Relaxed crystal structures

Bi3AlO6 (Cmc21), relaxed in r2SCANh:
{"group": "Cmc2_1", "cell": {"a": 9.469, "b": 11.941, "c": 5.359}, "sites": [["Bi", "4a", 0, 0.1049, 0], ["Bi", "8b", 0.1911, 0.3818, -0.0263], ["Al", "4a", 0, 0.2994, 0.5399], ["O", "4a", 0, 0.2692, 0.2215], ["O", "4a", 0, 0.4312, 0.6918], ["O", "8b", 0.1577, 0.2473, 0.6842], ["O", "8b", 0.1536, 0.0374, 0.2484]]}

Bi3AlO6 (Cc), relaxed in r2SCANh:
{"group": "Cc", "cell": {"a": 9.373, "b": 11.779, "c": 5.634, "beta": 84.52}, "sites": [["Bi", "4a", 0, 0.098, 0], ["Bi", "4a", 0.196, 0.3983, 0.0284], ["Bi", "4a", -0.2007, 0.3931, 0.0084], ["Al", "4a", 0.0264, 0.3156, 0.5562], ["O", "4a", 0.021, 0.3119, 0.2487], ["O", "4a", 0.0879, 0.4478, 0.6599], ["O", "4a", 0.1471, 0.2174, 0.671], ["O", "4a", -0.1402, 0.2846, 0.7182], ["O", "4a", 0.1378, 0.0254, 0.3118], ["O", "4a", -0.1361, -0.0226, 0.2432]]}

Bi3AlO6 (P21), relaxed in r2SCANh:
{"group": "P2_1", "cell": {"a": 7.86, "b": 5.442, "c": 7.372, "beta": 101.11}, "sites": [["Bi", "2a", 0.1284, 0.0116, -0.0929], ["Bi", "2a", 0.5544, -0.0273, -0.2274], ["Bi", "2a", 0.1607, 0, -0.6002], ["Al", "2a", 0.3047, 0.5493, -0.2925], ["O", "2a", 0.2959, 0.2346, -0.2499], ["O", "2a", 0.4386, 0.6851, -0.4331], ["O", "2a", 0.3908, 0.7297, -0.0923], ["O", "2a", 0.0934, 0.6569, -0.3957], ["O", "2a", 0.2106, 0.2287, 0.1513], ["O", "2a", -0.0835, 0.2701, -0.1749]]}

Bi23CuAl8O48 (P1), relaxed in r2SCANh:
{"group": "P1", "cell": {"a": 9.402, "b": 11.797, "c": 11.072, "alpha": 90.32, "beta": 86.26, "gamma": 90}, "sites": [["Cu", "1a", -0.015, 0.0084, 0.0128], ["Bi", "1a", -0.0059, 0.0943, 0.5014], ["Bi", "1a", 0.4873, 0.5907, -0.0007], ["Bi", "1a", 0.4909, 0.592, 0.4981], ["Bi", "1a", 0.9889, 0.8929, 0.2588], ["Bi", "1a", 0.9961, 0.8966, 0.7499], ["Bi", "1a", 0.4919, 0.3975, 0.2459], ["Bi", "1a", 0.4898, 0.3981, 0.7486], ["Bi", "1a", 0.1784, 0.3858, 1.0048], ["Bi", "1a", 0.1858, 0.393, 0.5056], ["Bi", "1a", 0.6805, 0.8913, 1.0094], ["Bi", "1a", 0.6864, 0.8945, 0.5108], ["Bi", "1a", 0.7909, 0.6034, 0.2514], ["Bi", "1a", 0.7894, 0.6049, 0.7539], ["Bi", "1a", 0.2933, 0.1073, 0.2492], ["Bi", "1a", 0.2825, 0.1099, 0.7612], ["Bi", "1a", 0.7927, 0.381, -0.0022], ["Bi", "1a", 0.7884, 0.3829, 0.5011], ["Bi", "1a", 0.2918, 0.8858, 0.0084], ["Bi", "1a", 0.2929, 0.8851, 0.5047], ["Bi", "1a", 0.1836, 0.5915, 0.2538], ["Bi", "1a", 0.1816, 0.5941, 0.7582], ["Bi", "1a", 0.6873, 0.0931, 0.2556], ["Bi", "1a", 0.6858, 0.0977, 0.76], ["Al", "1a", 0.0118, 0.3085, 0.2689], ["Al", "1a", 0.0096, 0.3122, 0.7695], ["Al", "1a", 0.5138, 0.8083, 0.275], ["Al", "1a", 0.5131, 0.8116, 0.774], ["Al", "1a", 1.0132, 0.6793, 0.5226], ["Al", "1a", 1.0124, 0.6794, 0.0232], ["Al", "1a", 0.5033, 0.1759, 0.5224], ["Al", "1a", 0.5161, 0.1795, 0.0233], ["O", "1a", 0.0018, 0.3074, 0.1129], ["O", "1a", 0.0054, 0.303, 0.6125], ["O", "1a", 0.498, 0.8035, 0.1194], ["O", "1a", 0.502, 0.8077, 0.6178], ["O", "1a", 1.0016, 0.6858, 0.3665], ["O", "1a", 1.0009, 0.6875, 0.8673], ["O", "1a", 0.4751, 0.1728, 0.3665], ["O", "1a", 0.508, 0.183, 0.8666], ["O", "1a", 0.0729, 0.4413, 0.3241], ["O", "1a", 0.063, 0.447, 0.8268], ["O", "1a", 0.5768, 0.9412, 0.3271], ["O", "1a", 0.5814, 0.9428, 0.8284], ["O", "1a", 1.0729, 0.5459, 0.5741], ["O", "1a", 1.0723, 0.5466, 0.0759], ["O", "1a", 0.5749, 0.0483, 0.5817], ["O", "1a", 0.5686, 0.0457, 0.0797], ["O", "1a", 0.1394, 0.2148, 0.3276], ["O", "1a", 0.1471, 0.2329, 0.8293], ["O", "1a", 0.6418, 0.7153, 0.3318], ["O", "1a", 0.6381, 0.7164, 0.8317], ["O", "1a", 0.851, 0.7122, 0.6063], ["O", "1a", 0.8495, 0.7133, 0.1052], ["O", "1a", 0.3452, 0.2103, 0.6076], ["O", "1a", 0.3548, 0.2167, 0.1055], ["O", "1a", 0.849, 0.2772, 0.3511], ["O", "1a", 0.8395, 0.2843, 0.84], ["O", "1a", 0.3522, 0.7772, 0.3584], ["O", "1a", 0.3494, 0.7841, 0.8553], ["O", "1a", 0.1403, 0.7745, 0.58], ["O", "1a", 0.1407, 0.7728, 0.0809], ["O", "1a", 0.6357, 0.2702, 0.5714], ["O", "1a", 0.6439, 0.2715, 0.0804], ["O", "1a", 0.1052, 0.0128, 0.1378], ["O", "1a", 0.126, 0.0238, 0.6516], ["O", "1a", 0.6234, 0.5225, 0.1498], ["O", "1a", 0.6247, 0.5207, 0.6501], ["O", "1a", 0.8477, 1.0089, 0.375], ["O", "1a", 0.8629, 1.0006, 0.8905], ["O", "1a", 0.3512, 0.508, 0.3689], ["O", "1a", 0.3482, 0.5096, 0.8671], ["O", "1a", 0.8387, -0.0163, 0.1287], ["O", "1a", 0.8512, -0.0188, 0.6263], ["O", "1a", 0.3479, 0.4773, 0.121], ["O", "1a", 0.3478, 0.48, 0.6198], ["O", "1a", 0.1266, 0.9684, 0.3983], ["O", "1a", 0.1295, 0.9757, 0.9015], ["O", "1a", 0.6278, 0.4701, 0.3992], ["O", "1a", 0.622, 0.4687, 0.9014]]}

Bi3AlO6 (P1), relaxed in r2SCANh:
{"group": "P1", "cell": {"a": 7.814, "b": 5.548, "c": 7.486, "alpha": 88.27, "beta": 102.33, "gamma": 90.63}, "sites": [["Bi", "1a", 0.1196, 0.007, -0.0968], ["Bi", "1a", 0.5737, -0.0378, -0.2453], ["Bi", "1a", 0.1611, -0.0092, -0.6018], ["Bi", "1a", -0.1406, 0.5167, 0.0971], ["Bi", "1a", -0.5844, 0.4954, 0.2058], ["Bi", "1a", -0.1668, 0.4939, 0.6021], ["Al", "1a", 0.2901, 0.5242, -0.2737], ["Al", "1a", -0.3005, 0.0413, 0.3059], ["O", "1a", 0.2747, 0.2096, -0.2666], ["O", "1a", 0.4458, 0.6612, -0.3816], ["O", "1a", 0.3456, 0.6491, -0.0552], ["O", "1a", 0.0857, 0.6536, -0.3886], ["O", "1a", 0.2079, 0.2157, 0.1491], ["O", "1a", -0.0988, 0.2531, -0.1792], ["O", "1a", -0.3033, 0.7497, 0.2218], ["O", "1a", -0.3952, 0.0818, 0.4953], ["O", "1a", -0.4059, 0.2516, 0.1369], ["O", "1a", -0.0836, 0.1575, 0.3792], ["O", "1a", -0.1954, 0.7248, -0.1683], ["O", "1a", 0.0792, 0.7505, 0.1867]]}

Bi23AuAl8O48 (Pm), relaxed in r2SCANh:
{"group": "Pm", "cell": {"a": 11.16, "b": 9.21, "c": 11.745, "beta": 90.17}, "sites": [["Au", "1a", -0.0039, 0, 0.0249], ["Bi", "1a", 0.4911, 0, 0.1059], ["Bi", "1a", 0.2628, 0, 0.8953], ["Bi", "1a", 0.742, 0, 0.8969], ["Bi", "1b", -0.011, 0.5, 0.6004], ["Bi", "1b", 0.4883, 0.5, 0.6032], ["Bi", "1b", 0.251, 0.5, 0.4008], ["Bi", "1b", 0.7541, 0.5, 0.4006], ["Bi", "2c", 0.9961, 0.1787, 0.3959], ["Bi", "2c", 0.501, 0.1822, 0.4063], ["Bi", "2c", 0.2386, 0.1971, 0.6191], ["Bi", "2c", 0.7474, 0.1968, 0.621], ["Bi", "2c", 0.999, 0.3212, 0.9036], ["Bi", "2c", 0.5002, 0.3198, 0.907], ["Bi", "2c", 0.2407, 0.3007, 0.1256], ["Bi", "2c", 0.7452, 0.3012, 0.1265], ["Al", "1a", 0.2657, 0, 0.304], ["Al", "1a", 0.7666, 0, 0.2998], ["Al", "1a", 0.5255, 0, 0.6976], ["Al", "1a", 0.019, 0, 0.6973], ["Al", "1b", 0.2663, 0.5, 0.7994], ["Al", "1b", 0.7663, 0.5, 0.799], ["Al", "1b", 0.5174, 0.5, 0.1936], ["Al", "1b", 0.0194, 0.5, 0.197], ["O", "1a", 0.1112, 0, 0.3162], ["O", "1a", 0.6103, 0, 0.303], ["O", "1a", 0.3765, 0, 0.7427], ["O", "1a", 0.8695, 0, 0.7442], ["O", "1b", 0.1106, 0.5, 0.8123], ["O", "1b", 0.611, 0.5, 0.8055], ["O", "1b", 0.3642, 0.5, 0.2295], ["O", "1b", 0.8697, 0.5, 0.2417], ["O", "1a", 0.3583, 0, 0.4254], ["O", "1a", 0.855, 0, 0.4241], ["O", "1a", 0.5554, 0, 0.5482], ["O", "1a", 0.0492, 0, 0.548], ["O", "1b", 0.356, 0.5, 0.9224], ["O", "1b", 0.8548, 0.5, 0.9229], ["O", "1b", 0.5509, 0.5, 0.0436], ["O", "1b", 0.049, 0.5, 0.0469], ["O", "2c", 0.3235, 0.1559, 0.2369], ["O", "2c", 0.822, 0.1638, 0.2454], ["O", "2c", 0.6087, 0.1514, 0.7508], ["O", "2c", 0.0995, 0.1564, 0.7457], ["O", "2c", 0.3216, 0.3447, 0.7309], ["O", "2c", 0.8268, 0.3451, 0.7333], ["O", "2c", 0.5961, 0.3449, 0.2443], ["O", "2c", 0.1006, 0.3468, 0.2483], ["O", "2c", 0.1173, 0.1591, 0.0274], ["O", "2c", 0.6206, 0.1592, 0.0294], ["O", "2c", 0.3765, 0.149, 0.9889], ["O", "2c", 0.8706, 0.1497, 0.9947], ["O", "2c", 0.1219, 0.3432, 0.5256], ["O", "2c", 0.6195, 0.3381, 0.5319], ["O", "2c", 0.3755, 0.3517, 0.4859], ["O", "2c", 0.8734, 0.3536, 0.4895]]}

AgBi23Al8O48 (Pm), relaxed in r2SCANh:
{"group": "Pm", "cell": {"a": 11.158, "b": 9.204, "c": 11.74, "beta": 90.16}, "sites": [["Ag", "1a", -0.0046, 0, 0.0292], ["Bi", "1a", 0.4911, 0, 0.1062], ["Bi", "1a", 0.2621, 0, 0.8959], ["Bi", "1a", 0.7444, 0, 0.8974], ["Bi", "1b", -0.011, 0.5, 0.6008], ["Bi", "1b", 0.4881, 0.5, 0.6033], ["Bi", "1b", 0.2507, 0.5, 0.4006], ["Bi", "1b", 0.7541, 0.5, 0.4004], ["Bi", "2c", 0.9961, 0.1789, 0.396], ["Bi", "2c", 0.5009, 0.1822, 0.4062], ["Bi", "2c", 0.239, 0.1972, 0.6192], ["Bi", "2c", 0.7468, 0.1969, 0.621], ["Bi", "2c", 0.999, 0.3206, 0.9042], ["Bi", "2c", 0.5004, 0.3195, 0.9069], ["Bi", "2c", 0.2403, 0.3004, 0.1247], ["Bi", "2c", 0.7454, 0.3012, 0.1259], ["Al", "1a", 0.2652, 0, 0.3034], ["Al", "1a", 0.7671, 0, 0.2993], ["Al", "1a", 0.525, 0, 0.6977], ["Al", "1a", 0.0196, 0, 0.6972], ["Al", "1b", 0.2664, 0.5, 0.7997], ["Al", "1b", 0.7663, 0.5, 0.7992], ["Al", "1b", 0.518, 0.5, 0.1936], ["Al", "1b", 0.0196, 0.5, 0.1973], ["O", "1a", 0.1104, 0, 0.3149], ["O", "1a", 0.6108, 0, 0.3032], ["O", "1a", 0.376, 0, 0.7432], ["O", "1a", 0.8707, 0, 0.7457], ["O", "1b", 0.1108, 0.5, 0.8122], ["O", "1b", 0.6109, 0.5, 0.8057], ["O", "1b", 0.3644, 0.5, 0.229], ["O", "1b", 0.8699, 0.5, 0.242], ["O", "1a", 0.3574, 0, 0.425], ["O", "1a", 0.8551, 0, 0.4238], ["O", "1a", 0.5544, 0, 0.5479], ["O", "1a", 0.0494, 0, 0.5478], ["O", "1b", 0.3559, 0.5, 0.9229], ["O", "1b", 0.8546, 0.5, 0.9233], ["O", "1b", 0.5515, 0.5, 0.0436], ["O", "1b", 0.0491, 0.5, 0.0471], ["O", "2c", 0.3231, 0.1558, 0.2361], ["O", "2c", 0.8233, 0.163, 0.2439], ["O", "2c", 0.6079, 0.1521, 0.75], ["O", "2c", 0.1001, 0.1563, 0.746], ["O", "2c", 0.3222, 0.3451, 0.7307], ["O", "2c", 0.8265, 0.3451, 0.7332], ["O", "2c", 0.5971, 0.345, 0.2448], ["O", "2c", 0.1011, 0.3468, 0.2484], ["O", "2c", 0.1169, 0.1597, 0.0281], ["O", "2c", 0.6202, 0.1598, 0.0301], ["O", "2c", 0.3761, 0.1491, 0.9892], ["O", "2c", 0.8701, 0.1501, 0.9937], ["O", "2c", 0.122, 0.3433, 0.5257], ["O", "2c", 0.6193, 0.3376, 0.5314], ["O", "2c", 0.3755, 0.3518, 0.486], ["O", "2c", 0.8733, 0.3534, 0.4896]]}

LaAgBi22Al8O48 (Pm), relaxed in r2SCANh:
{"group": "Pm", "cell": {"a": 11.177, "b": 9.192, "c": 11.733, "beta": 90.33}, "sites": [["Ag", "1a", -0.0036, 0, 0.0321], ["Bi", "1a", 0.4889, 0, 0.1054], ["Bi", "1a", 0.2598, 0, 0.8956], ["La", "1a", 0.7371, 0, 0.8951], ["Bi", "1b", -0.0084, 0.5, 0.6029], ["Bi", "1b", 0.4884, 0.5, 0.6026], ["Bi", "1b", 0.2508, 0.5, 0.4007], ["Bi", "1b", 0.7543, 0.5, 0.4014], ["Bi", "2c", 0.9974, 0.179, 0.3957], ["Bi", "2c", 0.5009, 0.1827, 0.4051], ["Bi", "2c", 0.2406, 0.1968, 0.6192], ["Bi", "2c", 0.7488, 0.1973, 0.6195], ["Bi", "2c", 0.9984, 0.3199, 0.9062], ["Bi", "2c", 0.4981, 0.3206, 0.907], ["Bi", "2c", 0.2409, 0.3009, 0.1244], ["Bi", "2c", 0.7462, 0.3004, 0.1262], ["Al", "1a", 0.265, 0, 0.303], ["Al", "1a", 0.7669, 0, 0.302], ["Al", "1a", 0.5253, 0, 0.6972], ["Al", "1a", 0.0211, 0, 0.6933], ["Al", "1b", 0.2655, 0.5, 0.799], ["Al", "1b", 0.7658, 0.5, 0.8006], ["Al", "1b", 0.5176, 0.5, 0.1941], ["Al", "1b", 0.0198, 0.5, 0.1966], ["O", "1a", 0.1102, 0, 0.3122], ["O", "1a", 0.6111, 0, 0.3056], ["O", "1a", 0.3769, 0, 0.743], ["O", "1a", 0.8716, 0, 0.7373], ["O", "1b", 0.1104, 0.5, 0.8088], ["O", "1b", 0.6105, 0.5, 0.8073], ["O", "1b", 0.3645, 0.5, 0.2297], ["O", "1b", 0.8699, 0.5, 0.24], ["O", "1a", 0.3572, 0, 0.4248], ["O", "1a", 0.8565, 0, 0.4259], ["O", "1a", 0.5549, 0, 0.5483], ["O", "1a", 0.0543, 0, 0.5444], ["O", "1b", 0.3535, 0.5, 0.9237], ["O", "1b", 0.8541, 0.5, 0.9251], ["O", "1b", 0.5493, 0.5, 0.0436], ["O", "1b", 0.0499, 0.5, 0.0465], ["O", "2c", 0.3237, 0.1554, 0.2356], ["O", "2c", 0.822, 0.1636, 0.2468], ["O", "2c", 0.6115, 0.1479, 0.7537], ["O", "2c", 0.1016, 0.1552, 0.7444], ["O", "2c", 0.3236, 0.3449, 0.7315], ["O", "2c", 0.8252, 0.344, 0.7352], ["O", "2c", 0.5957, 0.3443, 0.2449], ["O", "2c", 0.1009, 0.3464, 0.2476], ["O", "2c", 0.1193, 0.159, 0.0268], ["O", "2c", 0.6198, 0.1589, 0.0267], ["O", "2c", 0.3754, 0.1486, 0.9902], ["O", "2c", 0.8751, 0.1573, 1.0011], ["O", "2c", 0.1225, 0.3437, 0.5265], ["O", "2c", 0.6194, 0.3388, 0.5304], ["O", "2c", 0.3753, 0.3521, 0.4858], ["O", "2c", 0.8734, 0.3523, 0.4909]]}

YAgBi22Al8O48 (Pm), relaxed in r2SCANh:
{"group": "Pm", "cell": {"a": 11.084, "b": 9.223, "c": 11.645, "beta": 90.61}, "sites": [["Ag", "1a", -0.0091, 0, 0.0262], ["Bi", "1a", 0.4997, 0, 0.1105], ["Bi", "1a", 0.2603, 0, 0.8957], ["Y", "1a", 0.7349, 0, 0.8947], ["Bi", "1b", -0.007, 0.5, 0.6025], ["Bi", "1b", 0.4967, 0.5, 0.6096], ["Bi", "1b", 0.2529, 0.5, 0.3975], ["Bi", "1b", 0.7544, 0.5, 0.3981], ["Bi", "2c", 0.9956, 0.1795, 0.3925], ["Bi", "2c", 0.5, 0.1854, 0.4067], ["Bi", "2c", 0.2396, 0.196, 0.6192], ["Bi", "2c", 0.7529, 0.1945, 0.6218], ["Bi", "2c", 0.9954, 0.3187, 0.9025], ["Bi", "2c", 0.4939, 0.3175, 0.905], ["Bi", "2c", 0.2398, 0.2987, 0.1237], ["Bi", "2c", 0.7474, 0.2999, 0.1203], ["Al", "1a", 0.267, 0, 0.3038], ["Al", "1a", 0.7695, 0, 0.2924], ["Al", "1a", 0.531, 0, 0.7019], ["Al", "1a", 0.0187, 0, 0.6985], ["Al", "1b", 0.2649, 0.5, 0.7974], ["Al", "1b", 0.7659, 0.5, 0.7965], ["Al", "1b", 0.5193, 0.5, 0.1911], ["Al", "1b", 0.0195, 0.5, 0.197], ["O", "1a", 0.1113, 0, 0.312], ["O", "1a", 0.6124, 0, 0.283], ["O", "1a", 0.3815, 0, 0.7467], ["O", "1a", 0.8688, 0, 0.7461], ["O", "1b", 0.1082, 0.5, 0.8006], ["O", "1b", 0.6089, 0.5, 0.7876], ["O", "1b", 0.3652, 0.5, 0.2276], ["O", "1b", 0.868, 0.5, 0.2394], ["O", "1a", 0.3599, 0, 0.4277], ["O", "1a", 0.8519, 0, 0.4223], ["O", "1a", 0.5612, 0, 0.5525], ["O", "1a", 0.0509, 0, 0.549], ["O", "1b", 0.3514, 0.5, 0.9248], ["O", "1b", 0.8478, 0.5, 0.9263], ["O", "1b", 0.5527, 0.5, 0.0402], ["O", "1b", 0.05, 0.5, 0.0469], ["O", "2c", 0.3262, 0.1566, 0.2383], ["O", "2c", 0.83, 0.1624, 0.2394], ["O", "2c", 0.62, 0.1444, 0.7618], ["O", "2c", 0.1009, 0.1551, 0.749], ["O", "2c", 0.3261, 0.3438, 0.733], ["O", "2c", 0.8327, 0.3456, 0.7344], ["O", "2c", 0.5971, 0.3437, 0.2418], ["O", "2c", 0.1002, 0.3471, 0.2506], ["O", "2c", 0.114, 0.1586, 0.0287], ["O", "2c", 0.6234, 0.1521, 0.0232], ["O", "2c", 0.3726, 0.1572, 0.9868], ["O", "2c", 0.8679, 0.153, 0.9875], ["O", "2c", 0.1233, 0.3432, 0.5283], ["O", "2c", 0.619, 0.336, 0.5382], ["O", "2c", 0.3749, 0.3441, 0.4795], ["O", "2c", 0.8719, 0.3508, 0.486]]}

TlBi23Al8O48 (P1), relaxed in r2SCANh:
{"group": "P1", "cell": {"a": 9.373, "b": 11.806, "c": 11.187, "alpha": 89.92, "beta": 84.7, "gamma": 90.33}, "sites": [["Tl", "1a", 0.1772, 0.4078, 1.0084], ["Bi", "1a", -0.0111, 0.0986, -0.0022], ["Bi", "1a", -0.0114, 0.0974, 0.4983], ["Bi", "1a", 0.484, 0.5895, -0.0022], ["Bi", "1a", 0.4905, 0.5963, 0.4942], ["Bi", "1a", 0.9868, 0.9036, 0.2481], ["Bi", "1a", 0.9894, 0.9017, 0.7475], ["Bi", "1a", 0.4851, 0.3997, 0.2469], ["Bi", "1a", 0.4902, 0.3919, 0.74], ["Bi", "1a", 0.1852, 0.3982, 0.5098], ["Bi", "1a", 0.6833, 0.8951, 1.0105], ["Bi", "1a", 0.6837, 0.8974, 0.507], ["Bi", "1a", 0.7852, 0.609, 0.2458], ["Bi", "1a", 0.7843, 0.6055, 0.749], ["Bi", "1a", 0.2885, 0.1077, 0.2489], ["Bi", "1a", 0.2891, 0.1077, 0.754], ["Bi", "1a", 0.787, 0.3902, -0.0023], ["Bi", "1a", 0.7911, 0.3919, 0.4929], ["Bi", "1a", 0.2887, 0.8926, 0], ["Bi", "1a", 0.288, 0.8928, 0.5024], ["Bi", "1a", 0.1773, 0.602, 0.2559], ["Bi", "1a", 0.1804, 0.5971, 0.7632], ["Bi", "1a", 0.6834, 0.1004, 0.2569], ["Bi", "1a", 0.6863, 0.0974, 0.7584], ["Al", "1a", 0.0211, 0.316, 0.2682], ["Al", "1a", 0.0164, 0.3132, 0.7774], ["Al", "1a", 0.5108, 0.8139, 0.2738], ["Al", "1a", 0.5112, 0.8136, 0.7718], ["Al", "1a", 1.0137, 0.6837, 0.5236], ["Al", "1a", 1.0069, 0.6911, 0.0267], ["Al", "1a", 0.5152, 0.1826, 0.5221], ["Al", "1a", 0.5146, 0.1823, 0.022], ["O", "1a", 0.023, 0.3083, 0.1109], ["O", "1a", 0.0133, 0.3103, 0.6227], ["O", "1a", 0.5039, 0.8084, 0.119], ["O", "1a", 0.5032, 0.8112, 0.6168], ["O", "1a", 1.0037, 0.6863, 0.3688], ["O", "1a", 1.0079, 0.6877, 0.8712], ["O", "1a", 0.5048, 0.1867, 0.368], ["O", "1a", 0.509, 0.1855, 0.8669], ["O", "1a", 0.0747, 0.4479, 0.3256], ["O", "1a", 0.0653, 0.4475, 0.8335], ["O", "1a", 0.5761, 0.9454, 0.3246], ["O", "1a", 0.5741, 0.9455, 0.8235], ["O", "1a", 1.0766, 0.5525, 0.5781], ["O", "1a", 1.0564, 0.5634, 0.0935], ["O", "1a", 0.5768, 0.0509, 0.5731], ["O", "1a", 0.5734, 0.0498, 0.0756], ["O", "1a", 0.1399, 0.22, 0.3301], ["O", "1a", 0.1445, 0.223, 0.8371], ["O", "1a", 0.6303, 0.7153, 0.3317], ["O", "1a", 0.6316, 0.7151, 0.8274], ["O", "1a", 0.8464, 0.7133, 0.6032], ["O", "1a", 0.838, 0.7254, 0.103], ["O", "1a", 0.3536, 0.2175, 0.6085], ["O", "1a", 0.349, 0.2143, 0.102], ["O", "1a", 0.8501, 0.2861, 0.3435], ["O", "1a", 0.8492, 0.2785, 0.8558], ["O", "1a", 0.3458, 0.7853, 0.3574], ["O", "1a", 0.3448, 0.7832, 0.8546], ["O", "1a", 0.1344, 0.782, 0.582], ["O", "1a", 0.1316, 0.7871, 0.0827], ["O", "1a", 0.6375, 0.2819, 0.5767], ["O", "1a", 0.6386, 0.2777, 0.0798], ["O", "1a", 0.122, 0.0278, 0.1519], ["O", "1a", 0.123, 0.0294, 0.6539], ["O", "1a", 0.621, 0.525, 0.1478], ["O", "1a", 0.628, 0.52, 0.6481], ["O", "1a", 0.8492, 1.022, 0.3689], ["O", "1a", 0.8511, 1.0187, 0.8681], ["O", "1a", 0.3553, 0.5168, 0.3687], ["O", "1a", 0.3352, 0.5007, 0.8794], ["O", "1a", 0.8483, -0.021, 0.119], ["O", "1a", 0.852, -0.0233, 0.6174], ["O", "1a", 0.3464, 0.475, 0.118], ["O", "1a", 0.3501, 0.4762, 0.6215], ["O", "1a", 0.1241, 0.9752, 0.403], ["O", "1a", 0.1264, 0.976, 0.9015], ["O", "1a", 0.63, 0.4739, 0.3975], ["O", "1a", 0.6229, 0.4692, 0.8999]]}

YBi22CuAl8O48 (Pm), relaxed in r2SCANh:
{"group": "Pm", "cell": {"a": 11.035, "b": 9.181, "c": 11.662, "beta": 90.79}, "sites": [["Cu", "1a", -0.0062, 0, 0.0191], ["Bi", "1a", 0.4988, 0, 0.1063], ["Bi", "1a", 0.2555, 0, 0.8991], ["Y", "1a", 0.7385, 0, 0.8952], ["Bi", "1b", -0.0064, 0.5, 0.605], ["Bi", "1b", 0.4945, 0.5, 0.6072], ["Bi", "1b", 0.2468, 0.5, 0.4025], ["Bi", "1b", 0.7524, 0.5, 0.4005], ["Bi", "2c", 0.9952, 0.1803, 0.3913], ["Bi", "2c", 0.4995, 0.1848, 0.4049], ["Bi", "2c", 0.2419, 0.1946, 0.6203], ["Bi", "2c", 0.7532, 0.1944, 0.6217], ["Bi", "2c", 0.9961, 0.3154, 0.9031], ["Bi", "2c", 0.4957, 0.3171, 0.9026], ["Bi", "2c", 0.238, 0.2975, 0.1234], ["Bi", "2c", 0.7489, 0.2999, 0.1213], ["Al", "1a", 0.2664, 0, 0.3039], ["Al", "1a", 0.7686, 0, 0.2969], ["Al", "1a", 0.5302, 0, 0.7008], ["Al", "1a", 0.0195, 0, 0.6973], ["Al", "1b", 0.2658, 0.5, 0.7987], ["Al", "1b", 0.7665, 0.5, 0.7995], ["Al", "1b", 0.5182, 0.5, 0.1846], ["Al", "1b", 0.0184, 0.5, 0.1967], ["O", "1a", 0.11, 0, 0.3107], ["O", "1a", 0.6111, 0, 0.29], ["O", "1a", 0.3796, 0, 0.7431], ["O", "1a", 0.8687, 0, 0.743], ["O", "1b", 0.109, 0.5, 0.7994], ["O", "1b", 0.6089, 0.5, 0.7913], ["O", "1b", 0.3613, 0.5, 0.2135], ["O", "1b", 0.8658, 0.5, 0.2373], ["O", "1a", 0.3587, 0, 0.4287], ["O", "1a", 0.853, 0, 0.4258], ["O", "1a", 0.562, 0, 0.5514], ["O", "1a", 0.0557, 0, 0.5495], ["O", "1b", 0.3519, 0.5, 0.9267], ["O", "1b", 0.848, 0.5, 0.9295], ["O", "1b", 0.5591, 0.5, 0.0361], ["O", "1b", 0.0538, 0.5, 0.0484], ["O", "2c", 0.3266, 0.1578, 0.24], ["O", "2c", 0.8291, 0.1634, 0.2442], ["O", "2c", 0.6196, 0.1454, 0.7606], ["O", "2c", 0.1006, 0.1565, 0.7489], ["O", "2c", 0.3284, 0.3432, 0.7348], ["O", "2c", 0.833, 0.3446, 0.737], ["O", "2c", 0.5966, 0.3434, 0.2374], ["O", "2c", 0.0981, 0.3458, 0.251], ["O", "2c", 0.1102, 0.1443, 0.0249], ["O", "2c", 0.6266, 0.1515, 0.0203], ["O", "2c", 0.3737, 0.1548, 0.9904], ["O", "2c", 0.8788, 0.1415, 0.9879], ["O", "2c", 0.1269, 0.3478, 0.5276], ["O", "2c", 0.6205, 0.3382, 0.5352], ["O", "2c", 0.375, 0.3464, 0.482], ["O", "2c", 0.8725, 0.3511, 0.4875]]}
